Relaxed surfaces of In2Se5 (P21/m)

Miller indices refer to the conventional cell with roughly a = 4.0 Å, b = 13.9 Å, c = 7.2 Å, beta = 90.5°. A slab's termination, or an adsorbate's site, needn't be the most stable one. Unless it was free, the lattice is the bulk crystal's, which may come from another functional.

A (001) slab (8 In and 20 Se atoms), relaxed in r2SCAN+rVV10:
28
Lattice="4.0525 0 0 0 13.8197 0 0 0 28.7556" pbc="T T F"
Se 2.78 1.553 7.19
Se 2.78 5.357 7.19
Se 1.352 3.455 7.352
In 2.971 0.972 9.652
In 2.971 5.938 9.652
Se 2.974 8.536 10.355
Se 2.974 12.193 10.355
Se 0.952 1.705 11.172
Se 0.952 5.205 11.172
In 0.955 7.783 11.869
In 0.955 12.947 11.869
Se 2.38 10.365 14.19
Se 0.924 8.471 14.321
Se 0.924 12.259 14.321
Se 3.323 1.561 14.435
Se 3.323 5.349 14.435
Se 1.867 3.455 14.566
In 3.292 0.873 16.887
In 3.292 6.037 16.887
Se 3.296 8.615 17.584
Se 3.296 12.115 17.584
Se 1.273 1.626 18.4
Se 1.273 5.284 18.4
In 1.276 7.882 19.104
In 1.276 12.848 19.104
Se 2.896 10.365 21.403
Se 1.468 8.463 21.565
Se 1.468 12.267 21.565
